Relaxed point defects in SnMg4Ge11Se24 (P312)

Each is one defect in a periodic cell, named by the atoms that it adds and removes. Nearby atoms may have rearranged, and its site needn't be the most stable one. Unless it was free, the lattice is the bulk crystal's, which may come from another functional.

Sn in place of one Mg atom (Ge33Mg11Se72Sn4, charge -2), relaxed in r2SCAN+rVV10:
120
Lattice="9.7212 5.6125 0 0 11.2251 0 0 0 26.551" pbc="T T T"
Sn 0.003 0.005 0.005
Sn 6.491 11.229 0
Ge 3.24 1.882 1.188
Ge 0.004 7.505 1.192
Ge 6.478 7.496 1.192
Se 2.098 3.853 1.771
Se 5.342 5.514 1.757
Se 2.284 7.459 1.765
Se 8.757 7.46 1.771
Se 5.34 9.469 1.777
Se 2.105 11.126 1.765
Se 8.587 11.137 1.768
Se 5.523 13.076 1.753
Se 8.574 15.083 1.77
Se 1.018 2.01 4.885
Se 4.504 3.656 4.922
Se 0.969 5.557 4.932
Se 4.376 7.578 4.935
Se 1.167 9.229 4.885
Se 4.235 11.178 4.856
Se 7.422 5.585 5.003
Se 7.69 9.277 4.966
Se 7.6 13.25 4.989
Ge 3.244 5.596 5.483
Ge 0.018 11.176 5.497
Ge 6.49 11.24 5.506
Mg 0.055 7.47 6.645
Mg 6.467 7.498 6.711
Ge 3.223 9.284 6.685
Ge 9.653 9.369 6.698
Sn 3.223 13.049 6.7
Ge 6.553 15.004 6.662
Ge 0.001 0.036 7.881
Ge 3.251 5.599 7.863
Ge 6.488 11.182 7.89
Se 5.562 5.486 8.385
Se 2.106 7.579 8.408
Se 8.569 7.622 8.414
Se 8.8 11.158 8.393
Se 5.447 13.245 8.429
Se 8.55 14.879 8.368
Se 2.018 3.676 8.481
Se 5.316 9.261 8.466
Se 2.265 11.141 8.543
Se 0.927 1.813 11.589
Se 4.3 3.906 11.575
Se 1.243 5.542 11.567
Se 7.731 5.534 11.572
Se 4.198 7.406 11.56
Se 1.055 9.531 11.577
Se 7.559 9.533 11.579
Se 4.48 11.149 11.58
Se 7.416 13.027 11.565
Ge 3.23 1.865 12.09
Ge 6.492 7.484 12.079
Ge 9.713 13.094 12.078
Mg 0.011 3.753 13.29
Ge 3.237 5.619 13.278
Ge 9.706 5.624 13.279
Mg 3.251 9.344 13.272
Ge 6.476 11.22 13.274
Mg 6.483 14.965 13.273
Ge 0.005 7.492 14.448
Ge 3.236 1.875 14.459
Ge 6.489 7.491 14.45
Se 2.162 3.9 14.998
Se 5.267 5.544 14.98
Se 2.308 7.379 14.978
Se 8.79 7.372 14.982
Se 5.4 9.511 14.989
Se 2.012 11.146 14.971
Se 8.501 11.162 14.986
Se 5.543 12.979 14.97
Se 8.637 15.126 14.981
Se 1.225 9.265 18.147
Se 1.073 2.029 18.154
Se 4.48 3.66 18.172
Se 7.411 5.54 18.171
Se 0.938 5.555 18.158
Se 4.324 7.641 18.158
Se 7.705 9.273 18.152
Se 4.168 11.165 18.157
Se 7.543 13.267 18.177
Ge 3.233 5.611 18.677
Ge 6.469 11.215 18.675
Ge 9.72 16.832 18.668
Ge 3.224 9.351 19.839
Mg 3.23 1.869 19.866
Ge 6.469 3.742 19.867
Mg 0.002 7.47 19.864
Mg 6.487 7.487 19.864
Ge 9.706 9.354 19.868
Ge 9.71 5.618 21.044
Ge 3.235 5.61 21.054
Ge 6.478 11.23 21.05
Se 2.033 3.659 21.591
Se 5.549 5.504 21.564
Se 2.138 7.636 21.56
Se 8.608 7.628 21.58
Se 5.253 9.279 21.563
Se 2.298 11.11 21.555
Se 8.777 11.13 21.584
Se 5.376 13.256 21.564
Se 8.497 14.881 21.563
Se 0.96 1.882 24.775
Se 4.366 3.854 24.784
Se 1.163 5.535 24.772
Se 7.651 5.537 24.777
Se 4.205 7.495 24.771
Se 1.125 9.467 24.783
Se 7.613 9.462 24.783
Se 4.41 11.149 24.779
Se 7.445 13.105 24.77
Ge 3.235 1.872 25.371
Ge 6.479 7.485 25.373
Ge 9.718 13.098 25.373
Mg 0.007 3.748 26.547
Mg 6.489 3.747 26.538
Sn 3.238 5.62 26.546
Mg 3.249 9.358 26.545

Sn in place of one Mg atom (Ge33Mg11Se72Sn4, charge +1, atomic moments summing to 0.7 μB), loosely relaxed in r2SCAN+rVV10:
120
Lattice="9.7212 5.6125 0 0 11.2251 0 0 0 26.551" pbc="T T T"
Mg 0.01 3.743 0.004
Mg 3.25 9.35 0.003
Mg 6.489 14.965 0.003
Ge 3.24 1.88 1.182
Ge 0.002 7.493 1.188
Ge 6.485 7.49 1.208
Se 2.106 3.85 1.781
Se 5.338 5.513 1.779
Se 2.28 7.443 1.771
Se 8.765 7.443 1.784
Se 5.346 9.464 1.788
Se 2.101 11.128 1.768
Se 8.575 11.132 1.771
Se 5.518 13.06 1.767
Se 8.59 15.076 1.786
Se 1.024 2.042 4.903
Se 4.509 3.692 4.936
Se 4.191 11.132 4.938
Se 0.93 5.549 4.958
Se 7.426 5.555 4.984
Se 4.325 7.635 4.98
Se 1.27 9.265 4.978
Se 7.705 9.271 4.969
Se 7.545 13.277 4.981
Ge 3.211 5.614 5.496
Ge 0.011 11.2 5.501
Ge 6.495 11.232 5.496
Sn 3.224 1.881 6.682
Ge 6.546 3.784 6.676
Mg 0.011 7.469 6.661
Mg 6.498 7.476 6.703
Ge 3.231 9.267 6.693
Ge 9.648 9.391 6.684
Ge 3.263 5.613 7.877
Ge 9.701 5.634 7.88
Ge 6.479 11.203 7.875
Se 5.572 5.484 8.39
Se 2.139 7.631 8.384
Se 8.619 7.649 8.412
Se 5.243 9.266 8.385
Se 2.3 11.076 8.426
Se 8.784 11.133 8.401
Se 5.412 13.25 8.429
Se 8.517 14.876 8.386
Se 1.987 3.699 8.467
Se 0.946 1.785 11.566
Se 4.298 3.912 11.582
Se 1.264 5.539 11.562
Se 7.749 5.539 11.573
Se 4.19 7.391 11.56
Se 1.061 9.534 11.566
Se 7.535 9.533 11.574
Se 4.501 11.147 11.58
Se 7.422 13.012 11.557
Ge 0.001 7.48 12.062
Ge 6.487 7.475 12.082
Ge 3.241 13.084 12.096
Mg 0.01 3.736 13.27
Ge 3.241 5.61 13.282
Ge 9.711 5.614 13.286
Mg 3.251 9.345 13.271
Ge 6.471 11.214 13.288
Mg 6.493 14.959 13.271
Ge 0.005 7.487 14.433
Ge 6.485 7.483 14.452
Ge 3.243 13.095 14.465
Se 2.164 3.907 14.972
Se 5.245 5.535 14.964
Se 2.312 7.357 14.955
Se 8.794 7.357 14.966
Se 5.405 9.514 14.976
Se 2.001 11.148 14.966
Se 8.489 11.154 14.958
Se 5.556 12.965 14.966
Se 8.647 15.128 14.968
Se 1.06 2.057 18.169
Se 4.497 3.667 18.17
Se 0.927 5.537 18.169
Se 7.408 5.537 18.166
Se 4.297 7.668 18.168
Se 1.257 9.28 18.171
Se 7.737 9.281 18.17
Se 4.167 11.151 18.168
Se 7.539 13.282 18.171
Ge 3.233 5.61 18.673
Ge 9.714 5.612 18.669
Ge 6.473 11.224 18.673
Ge 6.47 3.747 19.864
Mg 0.004 7.483 19.866
Mg 6.484 7.483 19.861
Ge 3.23 9.357 19.864
Ge 9.711 9.356 19.863
Mg 3.245 13.096 19.865
Ge 3.237 5.622 21.047
Ge 9.717 5.623 21.044
Ge 6.477 11.231 21.047
Se 1.999 3.669 21.554
Se 5.551 5.493 21.554
Se 2.152 7.657 21.561
Se 8.631 7.656 21.558
Se 5.239 9.279 21.554
Se 2.309 11.104 21.552
Se 8.791 11.103 21.554
Se 5.394 13.267 21.559
Se 8.479 14.895 21.553
Se 0.957 1.876 24.781
Se 4.368 3.849 24.791
Se 1.168 5.53 24.783
Se 7.649 5.528 24.794
Se 4.207 7.488 24.785
Se 1.132 9.463 24.791
Se 7.613 9.459 24.798
Se 4.411 11.136 24.783
Se 7.441 13.102 24.778
Ge 6.48 7.479 25.388
Ge 3.237 13.089 25.365
Ge 9.717 13.095 25.369
Sn 3.243 5.615 26.542
Sn 0.007 11.222 26.546
Sn 6.487 11.228 26.542

Sn in place of one Mg atom (Ge33Mg11Se72Sn4, charge -1, atomic moments summing to 0.7 μB), relaxed in r2SCAN+rVV10:
120
Lattice="9.7212 5.6125 0 0 11.2251 0 0 0 26.551" pbc="T T T"
Sn 0.003 0.005 0.004
Mg 0.01 3.75 -0.001
Sn 3.242 5.621 -0.002
Sn 6.487 11.236 -0.002
Ge 3.242 1.887 1.187
Ge 0.002 7.504 1.191
Ge 6.48 7.497 1.191
Se 2.101 3.856 1.775
Se 5.344 5.515 1.758
Se 2.283 7.458 1.762
Se 8.759 7.457 1.77
Se 5.344 9.471 1.771
Se 2.104 11.131 1.759
Se 8.582 11.137 1.766
Se 5.525 13.077 1.756
Se 8.574 15.084 1.769
Se 1.018 2.013 4.877
Se 4.52 3.672 4.926
Se 0.966 5.556 4.935
Se 1.196 9.238 4.923
Se 4.227 11.155 4.88
Se 7.423 5.565 5.014
Se 4.366 7.591 4.954
Se 7.699 9.279 4.967
Se 7.587 13.261 4.995
Ge 3.238 5.598 5.49
Ge 0.019 11.188 5.504
Ge 6.494 11.236 5.507
Mg 0.048 7.459 6.653
Mg 6.482 7.497 6.71
Ge 3.231 9.275 6.681
Ge 9.663 9.365 6.703
Sn 3.22 13.067 6.698
Ge 6.54 14.993 6.67
Ge 3.258 5.596 7.871
Ge 9.717 5.647 7.885
Ge 6.488 11.19 7.888
Se 5.574 5.485 8.388
Se 2.124 7.592 8.401
Se 8.575 7.624 8.425
Se 5.296 9.262 8.443
Se 8.795 11.15 8.4
Se 5.444 13.248 8.441
Se 8.539 14.876 8.366
Se 2.016 3.688 8.501
Se 2.274 11.112 8.512
Se 0.933 1.804 11.583
Se 4.301 3.91 11.583
Se 1.253 5.542 11.575
Se 7.731 5.536 11.574
Se 4.184 7.406 11.562
Se 1.059 9.532 11.569
Se 7.543 9.535 11.588
Se 4.486 11.147 11.583
Se 7.418 13.019 11.572
Ge 6.483 7.479 12.079
Ge 3.231 13.088 12.093
Ge 9.719 13.098 12.075
Mg 0.008 3.742 13.285
Ge 3.243 5.617 13.269
Ge 9.706 5.619 13.276
Mg 3.246 9.351 13.274
Ge 6.469 11.225 13.278
Mg 6.49 14.965 13.277
Ge -0.001 7.491 14.445
Ge 6.486 7.486 14.448
Ge 3.241 1.875 14.462
Se 2.165 3.907 14.985
Se 5.251 5.542 14.972
Se 2.307 7.364 14.961
Se 8.787 7.365 14.982
Se 5.404 9.513 14.982
Se 2.007 11.155 14.976
Se 8.493 11.158 14.977
Se 5.55 12.977 14.978
Se 8.638 15.125 14.987
Se 1.061 2.045 18.166
Se 4.488 3.661 18.163
Se 0.929 5.537 18.166
Se 7.406 5.536 18.161
Se 4.302 7.657 18.167
Se 1.244 9.273 18.165
Se 7.723 9.273 18.165
Se 4.167 11.149 18.167
Se 7.541 13.27 18.167
Ge 3.233 5.605 18.672
Ge 9.71 5.606 18.667
Ge 6.472 11.22 18.673
Ge 6.469 3.742 19.86
Mg 0 7.476 19.863
Mg 6.481 7.478 19.862
Ge 3.225 9.352 19.856
Ge 9.706 9.351 19.861
Mg 3.24 13.093 19.863
Ge 3.233 5.616 21.047
Ge 9.712 5.614 21.042
Ge 6.473 11.229 21.048
Se 2.005 3.663 21.559
Se 5.545 5.494 21.557
Se 2.144 7.647 21.561
Se 8.623 7.643 21.559
Se 5.243 9.276 21.557
Se 2.303 11.104 21.553
Se 8.785 11.106 21.558
Se 5.384 13.259 21.561
Se 8.485 14.886 21.559
Se 0.96 1.88 24.775
Se 4.362 3.855 24.782
Se 1.168 5.54 24.777
Se 7.653 5.538 24.777
Se 4.205 7.495 24.77
Se 1.128 9.473 24.782
Se 7.611 9.466 24.787
Se 4.411 11.148 24.773
Se 7.448 13.104 24.767
Ge 3.236 1.871 25.37
Ge 6.479 7.485 25.372
Ge 9.72 13.104 25.372
Mg 6.488 3.747 26.536
Mg 3.251 9.359 26.544

Sn in place of one Ge atom (Ge32Mg12Se72Sn4, charge +2), relaxed in r2SCAN+rVV10:
120
Lattice="9.7212 5.6125 0 0 11.2251 0 0 0 26.551" pbc="T T T"
Ge 3.23 13.084 1.136
Ge 9.7 13.077 1.144
Ge 6.487 7.47 1.168
Se 2.091 3.823 1.748
Se 5.319 5.5 1.746
Se 2.256 7.418 1.729
Se 2.095 11.11 1.734
Se 8.56 11.104 1.745
Se 5.505 13.033 1.725
Se 8.764 7.427 1.775
Se 5.339 9.436 1.756
Se 8.581 15.048 1.76
Se 4.169 3.424 4.902
Se 0.705 5.197 4.945
Se 7.175 5.429 4.884
Se 4.052 7.478 4.9
Se 0.99 9.192 4.852
Se 7.312 13.149 4.919
Se 4.007 11 4.978
Se 7.567 9.185 5.096
Ge 2.972 5.39 5.449
Ge 6.285 11.105 5.58
Se 0.711 1.589 5.739
Ge 9.263 16.382 5.92
Ge 6.132 3.649 6.424
Ge 2.889 9.11 6.411
Mg 9.572 12.911 6.456
Mg 6.226 7.351 6.559
Mg 3.191 12.872 6.879
Ge 9.398 9.306 6.967
Ge 3.043 5.453 7.827
Se 8.583 15.189 7.9
Ge 6.418 11.29 7.951
Se 5.372 5.397 8.238
Se 1.957 7.495 8.247
Se 8.723 11.304 8.42
Se 5.4 13.346 8.428
Se 1.836 3.524 8.478
Se 7.979 7.892 8.521
Se 2.939 10.614 8.453
Se 5.256 9.318 8.625
Sn 0.123 0.426 9.401
Se 7.929 5.655 11.52
Se 4.327 7.491 11.54
Se 4.475 4.023 11.611
Se 1.402 5.637 11.598
Se 1.211 9.622 11.622
Se 7.702 9.683 11.634
Se 4.648 11.25 11.599
Se 7.556 13.134 11.591
Se 1.115 1.94 11.704
Ge 6.632 7.61 12.031
Ge 0.122 7.558 12.111
Ge 3.451 13.194 12.138
Ge 3.384 5.709 13.31
Mg 3.448 9.429 13.305
Mg 0.129 3.909 13.378
Ge 0.183 11.289 13.425
Ge 6.635 11.3 13.359
Mg 6.598 14.959 13.365
Ge 6.649 7.538 14.411
Ge 3.378 1.973 14.511
Ge 0.158 7.595 14.485
Se 2.31 4.01 15.019
Se 5.401 5.619 14.968
Se 2.466 7.461 14.988
Se 8.94 7.459 14.985
Se 5.58 9.563 14.987
Se 2.182 11.22 15.017
Se 5.679 13.025 15.047
Se 8.76 15.228 15.003
Se 8.626 11.286 15.051
Se 1.094 2.092 18.163
Se 4.532 3.703 18.155
Se 0.963 5.575 18.16
Se 7.442 5.575 18.155
Se 4.337 7.701 18.165
Se 1.288 9.314 18.162
Se 7.773 9.313 18.155
Se 4.203 11.183 18.152
Se 7.574 13.317 18.173
Ge 0.026 0.034 18.663
Ge 3.267 5.644 18.665
Ge 6.507 11.255 18.663
Mg 3.276 1.901 19.855
Ge 0.017 3.775 19.862
Ge 6.499 3.782 19.862
Mg 0.036 7.513 19.865
Mg 6.516 7.512 19.859
Ge 3.26 9.385 19.861
Ge 0.023 0.037 21.037
Ge 3.266 5.651 21.041
Ge 6.507 11.267 21.039
Se 2.024 3.699 21.537
Se 5.579 5.521 21.545
Se 2.183 7.688 21.548
Se 8.662 7.686 21.542
Se 5.267 9.314 21.537
Se 2.338 11.131 21.537
Se 8.82 11.132 21.545
Se 5.421 13.302 21.542
Se 8.503 14.924 21.541
Se 0.952 1.858 24.745
Se 4.406 11.12 24.743
Se 7.429 13.082 24.741
Se 4.365 3.836 24.755
Se 1.159 5.508 24.753
Se 7.652 5.501 24.768
Se 4.2 7.468 24.753
Se 1.118 9.446 24.764
Se 7.601 9.436 24.766
Ge 6.475 7.45 25.348
Ge 3.232 13.074 25.32
Ge 9.705 13.074 25.327
Sn 3.231 5.59 26.505
Mg 3.243 9.336 26.515
Mg 9.715 9.329 26.523
Sn 0.004 11.216 26.525
Sn 6.474 11.205 26.508
Mg 6.478 14.94 26.521

Sn in place of one Ge atom (Ge32Mg12Se72Sn4, charge -2), relaxed in r2SCAN+rVV10:
120
Lattice="9.7212 5.6125 0 0 11.2251 0 0 0 26.551" pbc="T T T"
Mg 0.007 3.73 0.028
Sn 3.245 5.612 0.038
Mg 3.242 9.356 0.023
Sn 0.005 11.222 0.04
Sn 6.485 11.224 0.018
Mg 6.497 14.965 0.024
Ge 6.496 7.495 1.205
Ge 3.235 13.09 1.212
Ge 9.712 13.111 1.21
Se 2.1 3.838 1.802
Se 5.354 5.519 1.788
Se 8.766 7.445 1.803
Se 2.269 7.457 1.794
Se 5.341 9.459 1.78
Se 2.097 11.118 1.8
Se 8.581 11.124 1.773
Se 5.518 13.062 1.773
Se 8.58 15.079 1.81
Se 4.513 3.685 4.898
Se 0.938 5.551 4.889
Se 4.283 7.671 4.914
Se 7.721 9.254 4.891
Se 4.155 11.174 4.88
Se 7.548 13.264 4.911
Se 1.001 1.926 5.093
Se 7.569 5.509 5.14
Se 1.132 9.408 5.131
Ge 3.239 5.61 5.42
Ge 6.462 11.211 5.369
Ge -0.001 0.032 6.407
Ge 0.046 3.732 6.537
Mg 3.254 1.895 6.579
Ge 6.484 3.798 6.607
Mg 0.017 7.462 6.608
Mg 6.431 7.472 6.594
Ge 3.161 9.324 6.579
Ge 6.472 11.215 7.75
Ge 3.235 5.618 7.789
Se 8.659 7.529 8.089
Se 2.221 11.133 8.137
Se 8.529 14.901 8.176
Se 2.002 3.672 8.287
Se 5.532 5.49 8.316
Se 2.151 7.633 8.318
Se 5.243 9.273 8.285
Se 8.79 11.072 8.26
Se 5.382 13.251 8.27
Sn 9.702 5.601 9.711
Se 0.985 1.985 11.527
Se 7.529 5.509 11.508
Se 1.245 9.372 11.487
Se 4.375 3.929 11.598
Se 1.242 5.483 11.592
Se 4.147 7.464 11.578
Se 7.566 9.536 11.56
Se 4.496 11.164 11.567
Se 7.444 13.062 11.56
Ge 0.018 7.453 12.061
Ge 6.455 7.529 12.068
Ge 3.276 13.11 12.075
Ge 3.251 5.629 13.236
Ge 6.498 11.251 13.297
Mg 3.277 9.409 13.357
Mg 9.695 9.363 13.362
Mg 6.519 14.943 13.358
Ge 0.004 0.019 13.452
Ge 3.252 1.883 14.449
Ge 0.017 7.503 14.436
Ge 6.494 7.52 14.435
Se 2.191 3.92 14.975
Se 5.253 5.579 14.962
Se 2.323 7.362 14.959
Se 5.421 9.544 15.004
Se 8.518 11.169 14.995
Se 5.553 13.013 14.999
Se 8.75 7.457 15.083
Se 2.1 11.182 15.1
Se 8.615 15.061 15.091
Se 1.059 2.039 18.181
Se 4.478 3.653 18.163
Se 0.925 5.531 18.175
Se 7.406 5.543 18.169
Se 4.302 7.644 18.164
Se 1.245 9.267 18.169
Se 7.728 9.274 18.179
Se 4.168 11.144 18.179
Se 7.543 13.264 18.177
Ge 3.233 5.599 18.671
Ge 6.471 11.221 18.687
Ge 9.707 16.82 18.677
Ge 6.468 3.737 19.863
Mg 0.001 7.476 19.867
Mg 6.474 7.472 19.868
Ge 3.229 9.344 19.876
Ge 9.704 9.341 19.867
Mg 3.243 13.079 19.87
Ge 3.231 5.61 21.048
Ge 6.475 11.221 21.062
Ge 9.717 16.828 21.05
Se 2.001 3.652 21.561
Se 5.537 5.493 21.57
Se 2.137 7.632 21.58
Se 8.623 7.634 21.567
Se 5.262 9.264 21.586
Se 2.3 11.104 21.581
Se 8.79 11.1 21.567
Se 5.378 13.245 21.578
Se 8.488 14.875 21.569
Se 0.959 1.875 24.796
Se 4.368 3.849 24.813
Se 1.169 5.526 24.808
Se 7.652 5.528 24.795
Se 4.202 7.486 24.801
Se 1.128 9.459 24.805
Se 7.613 9.459 24.801
Se 4.406 11.143 24.794
Se 7.445 13.1 24.788
Ge 3.232 1.865 25.394
Ge 6.482 7.477 25.388
Ge 9.718 13.094 25.392

Sn in place of one Ge atom (Ge32Mg12Se72Sn4, charge +1, atomic moments summing to 0.6 μB), relaxed in r2SCAN+rVV10:
120
Lattice="9.7212 5.6125 0 0 11.2251 0 0 0 26.551" pbc="T T T"
Ge 3.228 13.078 1.137
Ge 9.699 13.074 1.141
Ge 6.481 7.469 1.168
Se 2.085 3.82 1.727
Se 5.317 5.493 1.732
Se 2.254 7.42 1.725
Se 2.091 11.105 1.736
Se 8.558 11.099 1.73
Se 5.503 13.033 1.724
Se 8.572 15.044 1.747
Se 8.759 7.427 1.763
Se 5.327 9.434 1.753
Se 0.994 9.17 4.849
Se 4.161 3.419 4.907
Se 0.711 5.217 4.948
Se 7.199 5.447 4.859
Se 4.068 7.453 4.906
Se 7.34 13.117 4.903
Se 4.011 11.017 4.995
Se 7.547 9.168 5.105
Ge 2.973 5.382 5.47
Ge 6.291 11.102 5.589
Se 0.726 1.565 5.792
Ge 9.272 16.366 5.909
Ge 6.155 3.649 6.43
Ge 2.898 9.108 6.423
Mg 9.573 12.899 6.465
Mg 6.223 7.333 6.562
Mg 3.205 12.873 6.904
Ge 9.39 9.305 6.991
Ge 3.052 5.451 7.848
Se 8.616 15.191 7.908
Ge 6.401 11.291 7.964
Se 1.943 7.482 8.25
Se 5.374 5.417 8.264
Se 8.702 11.318 8.442
Se 1.855 3.522 8.512
Se 7.94 7.878 8.54
Se 2.92 10.617 8.481
Se 5.379 13.338 8.45
Se 5.245 9.308 8.632
Sn 0.129 0.441 9.326
Se 7.924 5.655 11.504
Se 4.326 7.492 11.547
Se 4.471 4.029 11.613
Se 1.391 5.634 11.6
Se 1.209 9.616 11.602
Se 7.702 9.68 11.621
Se 4.629 11.253 11.591
Se 7.552 13.151 11.585
Se 1.11 1.954 11.69
Ge 6.636 7.61 12.021
Ge 0.118 7.563 12.102
Ge 3.441 13.2 12.132
Ge 3.381 5.712 13.302
Mg 3.443 9.438 13.297
Ge 6.628 11.308 13.341
Mg 0.124 3.911 13.373
Ge 0.176 11.306 13.388
Mg 6.605 14.973 13.354
Ge 6.647 7.552 14.4
Ge 3.378 1.976 14.503
Ge 0.157 7.599 14.475
Se 2.309 4.011 15.02
Se 5.404 5.628 14.961
Se 2.465 7.469 14.986
Se 8.937 7.469 14.977
Se 5.571 9.567 14.989
Se 2.175 11.226 15.005
Se 8.63 11.291 15.047
Se 5.674 13.039 15.046
Se 8.766 15.233 14.994
Se 1.1 2.091 18.165
Se 4.537 3.705 18.16
Se 0.966 5.576 18.166
Se 7.449 5.575 18.161
Se 4.339 7.701 18.172
Se 1.293 9.313 18.162
Se 7.778 9.318 18.161
Se 4.207 11.184 18.157
Se 7.582 13.318 18.177
Ge 0.033 0.033 18.665
Ge 3.271 5.644 18.67
Ge 6.511 11.259 18.665
Mg 3.28 1.901 19.855
Ge 0.025 3.774 19.863
Ge 6.503 3.78 19.863
Mg 0.041 7.515 19.866
Mg 6.521 7.514 19.859
Ge 3.263 9.389 19.862
Ge 0.029 0.04 21.038
Ge 3.272 5.649 21.043
Ge 6.51 11.266 21.038
Se 2.031 3.696 21.543
Se 5.585 5.523 21.55
Se 8.664 7.687 21.549
Se 5.273 9.312 21.541
Se 2.343 11.134 21.545
Se 8.823 11.132 21.548
Se 5.422 13.299 21.545
Se 8.51 14.927 21.545
Se 2.188 7.686 21.55
Se 0.948 1.853 24.737
Se 1.158 5.508 24.738
Se 4.2 7.467 24.749
Se 4.403 11.117 24.742
Se 7.429 13.076 24.737
Se 4.357 3.831 24.753
Se 7.651 5.505 24.764
Se 1.115 9.444 24.759
Se 7.598 9.437 24.758
Ge 6.474 7.452 25.35
Ge 3.225 13.068 25.322
Ge 9.704 13.071 25.325
Sn 3.225 5.592 26.505
Mg 3.238 9.333 26.516
Mg 9.715 9.327 26.514
Sn 0.002 11.21 26.529
Sn 6.469 11.2 26.514
Mg 6.477 14.938 26.517

Sn in place of one Ge atom (Ge32Mg12Se72Sn4, charge -1, atomic moments summing to 0.7 μB), loosely relaxed in r2SCAN+rVV10:
120
Lattice="9.7212 5.6125 0 0 11.2251 0 0 0 26.551" pbc="T T T"
Mg 0.007 3.731 0.019
Sn 3.247 5.612 0.031
Mg 3.244 9.355 0.014
Sn 0.004 11.221 0.031
Sn 6.484 11.223 0.008
Mg 6.496 14.965 0.017
Ge 6.494 7.495 1.199
Ge 3.236 13.09 1.205
Ge 9.711 13.11 1.205
Se 2.102 3.838 1.794
Se 5.353 5.518 1.782
Se 8.766 7.444 1.791
Se 2.269 7.455 1.786
Se 5.343 9.462 1.774
Se 2.096 11.117 1.788
Se 8.577 11.124 1.766
Se 5.519 13.057 1.768
Se 8.578 15.079 1.8
Se 4.518 3.691 4.897
Se 0.941 5.557 4.885
Se 4.282 7.675 4.91
Se 7.725 9.252 4.901
Se 4.159 11.161 4.894
Se 7.543 13.267 4.915
Se 0.996 1.936 5.103
Se 7.577 5.5 5.148
Se 1.141 9.412 5.146
Ge 3.241 5.615 5.418
Ge 6.468 11.212 5.38
Ge 0.007 0.037 6.399
Ge 0.051 3.758 6.533
Mg 3.265 1.909 6.573
Ge 6.474 3.79 6.609
Mg 0.019 7.454 6.612
Mg 6.424 7.471 6.591
Ge 3.178 9.319 6.582
Ge 3.236 5.622 7.786
Ge 6.472 11.218 7.762
Se 8.683 7.503 8.065
Se 2.199 11.147 8.109
Se 8.533 14.901 8.176
Se 1.999 3.677 8.287
Se 5.535 5.493 8.314
Se 2.156 7.64 8.321
Se 5.235 9.278 8.292
Se 8.791 11.063 8.279
Se 5.379 13.252 8.288
Sn 9.7 16.811 9.704
Se 0.973 1.967 11.546
Se 7.546 5.51 11.543
Se 1.235 9.388 11.528
Se 4.364 3.933 11.592
Se 1.248 5.488 11.594
Se 4.147 7.457 11.582
Se 7.56 9.544 11.566
Se 4.502 11.163 11.566
Se 7.438 13.056 11.562
Ge 0.011 7.448 12.071
Ge 6.451 7.534 12.076
Ge 3.277 13.11 12.069
Ge 3.246 5.626 13.252
Ge 6.493 11.254 13.297
Ge 0 0.014 13.428
Mg 3.289 9.395 13.364
Mg 9.701 9.376 13.363
Mg 6.497 14.936 13.359
Ge 3.244 1.88 14.443
Ge 0.017 7.505 14.444
Ge 6.494 7.513 14.444
Se 2.194 3.916 14.986
Se 5.249 5.578 14.974
Se 2.319 7.357 14.973
Se 5.431 9.542 15.01
Se 8.501 11.177 14.996
Se 5.547 12.995 14.997
Se 8.768 7.435 15.052
Se 2.073 11.171 15.065
Se 8.615 15.083 15.059
Se 1.058 2.045 18.182
Se 4.49 3.655 18.176
Se 0.925 5.527 18.178
Se 7.405 5.531 18.179
Se 4.296 7.655 18.178
Se 1.251 9.269 18.179
Se 7.734 9.273 18.185
Se 4.167 11.142 18.183
Se 7.534 13.27 18.188
Ge 3.231 5.599 18.678
Ge 6.471 11.215 18.693
Ge 9.71 16.825 18.681
Ge 6.465 3.737 19.875
Mg 0 7.471 19.873
Mg 6.481 7.473 19.874
Ge 3.228 9.349 19.875
Ge 9.706 9.342 19.876
Mg 3.241 13.084 19.875
Ge 3.235 5.609 21.053
Ge 9.713 5.609 21.054
Ge 6.476 11.222 21.067
Se 1.998 3.657 21.566
Se 5.546 5.486 21.568
Se 2.148 7.641 21.567
Se 8.627 7.641 21.574
Se 5.242 9.267 21.571
Se 2.302 11.094 21.567
Se 8.79 11.094 21.57
Se 5.385 13.255 21.575
Se 8.478 14.88 21.565
Se 0.961 1.871 24.788
Se 4.366 3.849 24.809
Se 1.173 5.528 24.802
Se 7.654 5.528 24.791
Se 4.202 7.484 24.792
Se 1.127 9.462 24.798
Se 7.61 9.457 24.794
Se 4.407 11.142 24.785
Se 7.447 13.099 24.783
Ge 6.48 7.475 25.383
Ge 3.234 13.089 25.387
Ge 9.72 13.094 25.387
